Relaxed structures: Pm-3m MgPd(100) on Pmn21 Cu2CdGeS4(010)

10 cells of MgPd(100) on 2 of Cu2CdGeS4(010), with [010] along [001]; the film is strained by −0.1% and −2.4% in the plane and +2.2% along its normal. The learned potential PET-MAD placed the film on the substrate, for up to three pairs of terminations. DFT then relaxed up to 6 Å on each side of the interface, with the rest of the substrate held and the rest of the film rigid, and the same atoms of each slab alone.

The interface (16 Cd, 32 Cu, 16 Ge, 40 Mg, 40 Pd and 64 S atoms), relaxed in r2SCAN+rVV10:
208
Lattice="6.2783 0 0 0 15.3301 0 0 0 50.4" pbc="T T F"
S 0.836 1.771 6.769
S 0.841 5.896 6.772
S 0.836 9.436 6.769
S 0.841 13.561 6.772
Cu 2.91 1.886 7.516
Cu 2.912 5.775 7.52
Cu 2.91 9.551 7.516
Cu 2.912 13.44 7.52
S 4.072 7.663 7.629
S 4.072 15.328 7.629
Ge 0.054 0 7.857
Ge 0.054 7.665 7.857
Cd 0.108 3.834 8.033
Cd 0.108 11.499 8.033
S 3.81 3.831 8.125
S 3.81 11.496 8.125
S 0.63 0.004 10.056
Cd 3.18 -0.001 10.06
S 0.63 7.669 10.056
Cd 3.18 7.664 10.06
Ge 3.174 3.832 10.281
Ge 3.174 11.497 10.281
S 0.943 3.834 10.443
S 0.943 11.499 10.443
Cu 0.029 1.886 11.191
Cu 0.028 5.787 11.189
Cu 0.029 9.55 11.191
Cu 0.028 13.452 11.189
S 4.032 2.065 11.329
S 4.032 5.601 11.329
S 4.032 9.73 11.329
S 4.032 13.265 11.329
S 0.893 1.768 13.323
S 0.893 5.897 13.323
S 0.893 9.433 13.323
S 0.893 13.562 13.323
Cu 3.161 1.925 13.461
Cu 3.161 5.74 13.461
Cu 3.161 9.59 13.461
Cu 3.161 13.405 13.461
S 4.102 0 14.241
S 4.102 7.665 14.241
Ge 0.063 0 14.417
Ge 0.063 7.665 14.417
Cd 0.047 3.833 14.556
S 3.785 3.833 14.576
Cd 0.047 11.498 14.556
S 3.785 11.498 14.576
S 0.645 0 16.584
Cd 3.186 0 16.604
S 0.645 7.665 16.584
Cd 3.186 7.665 16.604
Ge 3.202 3.833 16.743
Ge 3.202 11.498 16.743
S 0.962 3.833 16.919
S 0.962 11.498 16.919
Cu 0.022 1.908 17.7
Cu 0.022 5.757 17.7
Cu 0.022 9.573 17.7
Cu 0.022 13.422 17.7
S 4.032 2.065 17.838
S 4.032 5.601 17.838
S 4.032 9.73 17.838
S 4.032 13.265 17.838
S 0.893 1.768 19.832
S 0.893 5.897 19.832
S 0.893 9.433 19.832
S 0.893 13.562 19.832
Cu 3.161 1.925 19.97
Cu 3.161 5.74 19.97
Cu 3.161 9.59 19.97
Cu 3.161 13.405 19.97
S 4.102 0 20.75
S 4.102 7.665 20.75
Ge 0.063 0 20.926
Ge 0.063 7.665 20.926
Cd 0.047 3.833 21.066
S 3.785 3.833 21.085
Cd 0.047 11.498 21.066
S 3.785 11.498 21.085
S 0.645 0 23.094
Cd 3.186 0 23.113
S 0.645 7.665 23.094
Cd 3.186 7.665 23.113
Ge 3.202 3.833 23.252
Ge 3.202 11.498 23.252
S 0.962 3.833 23.429
S 0.962 11.498 23.429
Cu 0.022 1.908 24.209
Cu 0.022 5.757 24.209
Cu 0.022 9.573 24.209
Cu 0.022 13.422 24.209
S 4.032 2.065 24.347
S 4.032 5.601 24.347
S 4.032 9.73 24.347
S 4.032 13.265 24.347
S 0.883 1.77 26.34
S 0.882 13.559 26.343
Cu 3.133 5.732 26.448
S 0.875 5.874 26.357
S 0.874 9.46 26.359
Cu 3.132 9.598 26.448
Cu 3.159 1.867 26.467
Cu 3.159 13.464 26.468
S 4.104 7.665 27.136
Ge 0.049 0.001 27.45
S 4.07 0.001 27.392
Ge 0.052 7.666 27.425
S 3.797 3.832 27.497
S 3.798 11.498 27.497
Cd 0.053 3.805 27.624
Cd 0.054 11.527 27.636
Cd 3.133 7.667 29.436
S 0.739 0.011 29.61
S 0.639 7.665 29.623
Ge 3.289 3.884 29.672
Ge 3.29 11.453 29.672
Cd 3.262 0.002 29.867
S 1.058 3.72 29.992
S 1.061 11.623 30.004
Cu 0.222 5.674 30.681
S 4.083 5.721 30.709
S 4.086 9.617 30.704
Cu 0.22 9.659 30.662
S 4.26 13.151 30.736
S 4.246 2.187 30.752
Cu 0.408 1.721 31.101
Cu 0.414 13.643 31.105
Pd 2.022 0.025 32.562
Pd 2.156 3.045 32.629
Pd 2.224 6.121 32.565
Pd 2.224 9.261 32.568
Pd 2.166 12.343 32.632
Pd 5.298 0.024 32.663
Pd 5.162 3.075 32.792
Pd 5.139 6.141 32.829
Pd 5.14 9.246 32.831
Pd 5.156 12.314 32.8
Mg 0.561 1.554 34.147
Mg 0.596 4.637 34.109
Mg 0.604 7.693 34.058
Mg 0.597 10.752 34.108
Mg 0.563 13.831 34.149
Mg 3.64 1.512 34.201
Mg 3.639 13.877 34.206
Mg 3.622 4.608 34.274
Mg 3.605 7.693 34.261
Mg 3.62 10.777 34.277
Pd 5.26 0.029 35.815
Pd 2.09 3.08 35.822
Pd 5.273 3.096 35.781
Pd 2.079 6.162 35.838
Pd 5.277 6.167 35.786
Pd 2.078 9.225 35.837
Pd 5.278 9.221 35.786
Pd 2.09 12.307 35.826
Pd 5.274 12.292 35.782
Pd 2.095 0.03 35.866
Mg 0.531 1.563 37.446
Mg 3.694 1.57 37.436
Mg 0.536 4.625 37.441
Mg 3.69 4.63 37.43
Mg 0.533 7.694 37.446
Mg 3.691 7.694 37.433
Mg 0.536 10.762 37.442
Mg 3.69 10.757 37.431
Mg 0.531 13.826 37.446
Mg 3.693 13.819 37.437
Pd 2.113 0.029 39.073
Pd 5.252 0.029 39.073
Pd 2.113 3.095 39.073
Pd 5.252 3.095 39.073
Pd 2.113 6.161 39.073
Pd 5.252 6.161 39.073
Pd 2.113 9.227 39.073
Pd 5.252 9.227 39.073
Pd 2.113 12.293 39.073
Pd 5.252 12.293 39.073
Mg 0.543 1.563 40.655
Mg 3.682 1.563 40.655
Mg 0.543 4.629 40.655
Mg 3.682 4.629 40.655
Mg 0.543 7.695 40.655
Mg 3.682 7.695 40.655
Mg 0.543 10.761 40.655
Mg 3.682 10.761 40.655
Mg 0.543 13.827 40.655
Mg 3.682 13.827 40.655
Pd 2.113 0.03 42.294
Pd 5.252 0.03 42.294
Pd 2.113 3.096 42.294
Pd 5.252 3.096 42.294
Pd 2.113 6.162 42.294
Pd 5.252 6.162 42.294
Pd 2.113 9.228 42.294
Pd 5.252 9.228 42.294
Pd 2.113 12.294 42.294
Pd 5.252 12.294 42.294
Mg 0.54 1.565 43.791
Mg 3.679 1.565 43.791
Mg 0.54 4.631 43.791
Mg 3.679 4.631 43.791
Mg 0.54 7.697 43.791
Mg 3.679 7.697 43.791
Mg 0.54 10.763 43.791
Mg 3.679 10.763 43.791
Mg 0.54 13.829 43.791
Mg 3.679 13.829 43.791

The strained slab of Pm-3m MgPd(100) alone (40 Mg and 40 Pd atoms), relaxed in r2SCAN+rVV10:
80
Lattice="6.2783 0 0 0 15.3301 0 0 0 24" pbc="T T F"
Pd 2.152 0.03 6.395
Pd 5.291 0.029 6.394
Pd 2.148 3.098 6.395
Pd 5.295 3.098 6.394
Pd 2.148 6.162 6.395
Pd 5.295 6.162 6.395
Pd 2.151 9.229 6.395
Pd 5.292 9.229 6.395
Pd 2.153 12.294 6.396
Pd 5.291 12.294 6.396
Mg 0.582 1.563 7.845
Mg 3.722 1.565 7.842
Mg 0.582 4.63 7.849
Mg 3.722 4.63 7.842
Mg 0.582 7.697 7.847
Mg 3.722 7.695 7.842
Mg 0.582 10.762 7.846
Mg 3.722 10.761 7.845
Mg 0.583 13.827 7.845
Mg 3.722 13.828 7.845
Pd 2.152 0.031 9.507
Pd 5.291 0.031 9.507
Pd 2.153 3.096 9.507
Pd 5.29 3.096 9.508
Pd 2.153 6.163 9.507
Pd 5.29 6.163 9.508
Pd 2.153 9.229 9.508
Pd 5.29 9.229 9.508
Pd 2.152 12.295 9.508
Pd 5.291 12.295 9.508
Mg 0.582 1.564 11.118
Mg 3.721 1.563 11.118
Mg 0.582 4.63 11.118
Mg 3.721 4.629 11.118
Mg 0.583 7.695 11.118
Mg 3.721 7.696 11.118
Mg 0.583 10.762 11.118
Mg 3.721 10.762 11.119
Mg 0.582 13.828 11.117
Mg 3.721 13.828 11.118
Pd 2.152 0.03 12.751
Pd 5.291 0.03 12.751
Pd 2.152 3.096 12.751
Pd 5.291 3.096 12.751
Pd 2.152 6.162 12.751
Pd 5.291 6.162 12.751
Pd 2.152 9.228 12.751
Pd 5.291 9.228 12.751
Pd 2.152 12.294 12.751
Pd 5.291 12.294 12.751
Mg 0.582 1.564 14.332
Mg 3.721 1.564 14.332
Mg 0.582 4.63 14.332
Mg 3.721 4.63 14.332
Mg 0.582 7.696 14.332
Mg 3.721 7.696 14.332
Mg 0.582 10.762 14.332
Mg 3.721 10.762 14.332
Mg 0.582 13.828 14.332
Mg 3.721 13.828 14.332
Pd 2.152 0.032 15.972
Pd 5.291 0.032 15.972
Pd 2.152 3.098 15.972
Pd 5.291 3.098 15.972
Pd 2.152 6.164 15.972
Pd 5.291 6.164 15.972
Pd 2.152 9.23 15.972
Pd 5.291 9.23 15.972
Pd 2.152 12.296 15.972
Pd 5.291 12.296 15.972
Mg 0.579 1.567 17.469
Mg 3.718 1.567 17.469
Mg 0.579 4.633 17.469
Mg 3.718 4.633 17.469
Mg 0.579 7.699 17.469
Mg 3.718 7.699 17.469
Mg 0.579 10.764 17.469
Mg 3.718 10.764 17.469
Mg 0.579 13.831 17.469
Mg 3.718 13.831 17.469

The interface (16 Cd, 32 Cu, 16 Ge, 40 Mg, 40 Pd and 64 S atoms), relaxed in r2SCAN+rVV10:
208
Lattice="6.2783 0 0 0 15.3301 0 0 0 50.4" pbc="T T F"
S 0.836 1.771 6.631
S 0.841 5.896 6.633
S 0.836 9.436 6.631
S 0.841 13.561 6.633
Cu 2.91 1.886 7.378
Cu 2.912 5.775 7.381
Cu 2.91 9.551 7.378
Cu 2.912 13.44 7.381
S 4.072 7.663 7.49
S 4.072 15.328 7.49
Ge 0.054 0 7.719
Ge 0.054 7.665 7.719
Cd 0.108 3.834 7.895
Cd 0.108 11.499 7.895
S 3.81 3.831 7.986
S 3.81 11.496 7.986
S 0.63 0.004 9.917
Cd 3.18 -0.001 9.921
S 0.63 7.669 9.917
Cd 3.18 7.664 9.921
Ge 3.174 3.832 10.142
Ge 3.174 11.497 10.142
S 0.943 3.834 10.304
S 0.943 11.499 10.304
Cu 0.029 1.886 11.052
Cu 0.028 5.787 11.05
Cu 0.029 9.55 11.052
Cu 0.028 13.452 11.05
S 4.032 2.065 11.19
S 4.032 5.601 11.19
S 4.032 9.73 11.19
S 4.032 13.265 11.19
S 0.893 1.768 13.184
S 0.893 5.897 13.184
S 0.893 9.433 13.184
S 0.893 13.562 13.184
Cu 3.161 1.925 13.322
Cu 3.161 5.74 13.322
Cu 3.161 9.59 13.322
Cu 3.161 13.405 13.322
S 4.102 0 14.103
S 4.102 7.665 14.103
Ge 0.063 0 14.279
Ge 0.063 7.665 14.279
Cd 0.047 3.833 14.418
S 3.785 3.833 14.438
Cd 0.047 11.498 14.418
S 3.785 11.498 14.438
S 0.645 0 16.446
S 0.645 7.665 16.446
Cd 3.186 0 16.466
Cd 3.186 7.665 16.466
Ge 3.202 3.833 16.605
Ge 3.202 11.498 16.605
S 0.962 3.833 16.781
S 0.962 11.498 16.781
Cu 0.022 1.908 17.561
Cu 0.022 5.757 17.561
Cu 0.022 9.573 17.561
Cu 0.022 13.422 17.561
S 4.032 2.065 17.699
S 4.032 5.601 17.699
S 4.032 9.73 17.699
S 4.032 13.265 17.699
S 0.893 1.768 19.693
S 0.893 5.897 19.693
S 0.893 9.433 19.693
S 0.893 13.562 19.693
Cu 3.161 1.925 19.831
Cu 3.161 5.74 19.831
Cu 3.161 9.59 19.831
Cu 3.161 13.405 19.831
S 4.102 0 20.612
S 4.102 7.665 20.612
Ge 0.063 0 20.788
Ge 0.063 7.665 20.788
Cd 0.047 3.833 20.927
S 3.785 3.833 20.947
Cd 0.047 11.498 20.927
S 3.785 11.498 20.947
S 0.645 0 22.955
Cd 3.186 0 22.975
S 0.645 7.665 22.955
Cd 3.186 7.665 22.975
Ge 3.202 3.833 23.114
Ge 3.202 11.498 23.114
S 0.962 3.833 23.29
S 0.962 11.498 23.29
Cu 0.022 1.908 24.071
Cu 0.022 5.757 24.071
Cu 0.022 9.573 24.071
Cu 0.022 13.422 24.071
S 4.032 2.065 24.208
S 4.032 5.601 24.208
S 4.032 9.73 24.208
S 4.032 13.265 24.208
S 0.862 1.761 26.241
S 0.805 5.856 26.205
S 0.82 13.523 26.241
Cu 3.137 2.029 26.335
Cu 3.051 5.97 26.256
S 0.851 9.459 26.266
Cu 3.123 9.746 26.324
Cu 3.081 13.58 26.29
S 4.044 7.81 27.121
S 4.057 0.102 27.178
S 3.679 4.048 27.278
Ge 0.009 7.642 27.272
S 3.719 11.675 27.366
Ge 0.047 15.306 27.364
Cd 6.173 3.782 27.482
Cd 6.233 11.503 27.595
Ge 3.127 2.997 29.267
Cd 3.119 6.856 29.252
S 0.592 7.39 29.474
Ge 3.3 10.8 29.465
Cd 3.211 14.88 29.465
S 0.623 15.066 29.622
S 0.774 3.438 29.903
S 0.807 11.21 30.028
Cu 6.026 5.415 30.169
Cu 5.857 9.382 30.344
S 3.841 4.919 30.786
S 3.905 12.779 30.794
Cu 0.069 13.265 30.942
Cu 0.308 1.489 31.078
S 4.028 8.311 31.203
S 3.735 1.172 31.455
Mg 2.055 12.131 32.642
Mg 2.022 2.84 32.742
Mg 5.131 2.942 32.792
Mg 2.076 5.891 32.758
Mg 5.14 6.086 32.795
Mg 2.165 9 32.825
Mg 5.2 15.09 32.845
Mg 1.979 15.161 32.753
Mg 5.118 12.051 32.936
Mg 5.24 9.054 33.121
Pd 0.453 1.39 34.286
Pd 0.469 4.436 34.332
Pd 0.512 13.583 34.289
Pd 3.578 4.391 34.44
Pd 0.576 7.442 34.374
Pd 0.582 10.581 34.411
Pd 3.584 1.361 34.503
Pd 3.545 10.605 34.491
Pd 3.55 13.651 34.499
Pd 3.574 7.412 34.559
Mg 2.008 2.876 36.045
Mg 5.182 2.879 36.034
Mg 5.197 5.933 36.047
Mg 5.203 15.15 36.021
Mg 1.983 15.172 36.044
Mg 2.028 5.907 36.102
Mg 2.036 9.01 36.094
Mg 5.197 9.019 36.069
Mg 2.016 12.127 36.102
Mg 5.2 12.104 36.051
Pd 3.604 1.346 37.684
Pd 0.453 1.357 37.682
Pd 0.455 4.404 37.675
Pd 3.612 4.403 37.69
Pd 0.464 7.475 37.669
Pd 3.614 7.479 37.699
Pd 0.465 10.555 37.677
Pd 3.611 10.565 37.676
Pd 0.454 13.631 37.69
Pd 3.609 13.633 37.691
Mg 2.034 2.886 39.311
Mg 5.173 2.886 39.311
Mg 2.034 5.952 39.311
Mg 5.173 5.952 39.311
Mg 2.034 9.018 39.311
Mg 5.173 9.018 39.311
Mg 2.034 12.084 39.311
Mg 5.173 12.084 39.311
Mg 2.034 15.15 39.311
Mg 5.173 15.15 39.311
Pd 0.466 1.353 40.874
Pd 3.605 1.353 40.874
Pd 0.466 4.419 40.874
Pd 3.605 4.419 40.874
Pd 0.466 7.485 40.874
Pd 3.605 7.485 40.874
Pd 0.466 10.551 40.874
Pd 3.605 10.551 40.874
Pd 0.466 13.617 40.874
Pd 3.605 13.617 40.874
Mg 2.034 2.885 42.509
Mg 5.173 2.885 42.509
Mg 2.034 5.951 42.509
Mg 5.173 5.951 42.509
Mg 2.034 9.017 42.509
Mg 5.173 9.017 42.509
Mg 2.034 12.083 42.509
Mg 5.173 12.083 42.509
Mg 2.034 15.149 42.509
Mg 5.173 15.149 42.509
Pd 0.464 1.352 43.947
Pd 3.603 1.352 43.947
Pd 0.464 4.418 43.947
Pd 3.603 4.418 43.947
Pd 0.464 7.484 43.947
Pd 3.603 7.484 43.947
Pd 0.464 10.55 43.947
Pd 3.603 10.55 43.947
Pd 0.464 13.616 43.947
Pd 3.603 13.616 43.947

The strained slab of Pm-3m MgPd(100) alone (40 Mg and 40 Pd atoms), relaxed in r2SCAN+rVV10:
80
Lattice="6.2783 0 0 0 15.3301 0 0 0 24" pbc="T T F"
Mg 2.006 2.848 6.409
Mg 5.146 2.848 6.409
Mg 2.006 5.914 6.41
Mg 5.146 5.914 6.41
Mg 2.006 8.98 6.409
Mg 5.146 8.98 6.409
Mg 2.006 12.046 6.409
Mg 5.146 12.046 6.409
Mg 2.006 15.112 6.409
Mg 5.146 15.112 6.409
Pd 0.437 1.315 7.929
Pd 3.576 1.315 7.929
Pd 0.437 4.381 7.929
Pd 3.576 4.381 7.929
Pd 0.437 7.447 7.929
Pd 3.576 7.447 7.93
Pd 0.437 10.513 7.929
Pd 3.576 10.513 7.929
Pd 0.437 13.579 7.928
Pd 3.576 13.579 7.928
Mg 2.007 2.847 9.593
Mg 5.146 2.847 9.593
Mg 2.007 5.913 9.593
Mg 5.146 5.914 9.593
Mg 2.006 8.98 9.593
Mg 5.146 8.98 9.593
Mg 2.007 12.046 9.593
Mg 5.146 12.046 9.593
Mg 2.007 15.111 9.593
Mg 5.146 15.111 9.593
Pd 0.437 1.314 11.208
Pd 3.576 1.314 11.208
Pd 0.437 4.38 11.208
Pd 3.576 4.38 11.208
Pd 0.437 7.446 11.208
Pd 3.576 7.446 11.208
Pd 0.437 10.513 11.208
Pd 3.576 10.513 11.208
Pd 0.437 13.578 11.208
Pd 3.576 13.578 11.208
Mg 2.006 2.847 12.837
Mg 5.146 2.847 12.837
Mg 2.006 5.913 12.837
Mg 5.146 5.913 12.837
Mg 2.006 8.979 12.837
Mg 5.146 8.979 12.837
Mg 2.006 12.045 12.837
Mg 5.146 12.045 12.837
Mg 2.006 15.111 12.837
Mg 5.146 15.111 12.837
Pd 0.439 1.315 14.4
Pd 3.578 1.315 14.4
Pd 0.439 4.381 14.4
Pd 3.578 4.381 14.4
Pd 0.439 7.447 14.4
Pd 3.578 7.447 14.4
Pd 0.439 10.513 14.4
Pd 3.578 10.513 14.4
Pd 0.439 13.579 14.4
Pd 3.578 13.579 14.4
Mg 2.007 2.846 16.034
Mg 5.146 2.846 16.034
Mg 2.007 5.912 16.034
Mg 5.146 5.912 16.034
Mg 2.007 8.979 16.034
Mg 5.146 8.979 16.034
Mg 2.007 12.045 16.034
Mg 5.146 12.045 16.034
Mg 2.007 15.111 16.034
Mg 5.146 15.111 16.034
Pd 0.437 1.313 17.472
Pd 3.576 1.313 17.472
Pd 0.437 4.379 17.472
Pd 3.576 4.379 17.472
Pd 0.437 7.445 17.472
Pd 3.576 7.445 17.472
Pd 0.437 10.511 17.472
Pd 3.576 10.511 17.472
Pd 0.437 13.577 17.472
Pd 3.576 13.577 17.472
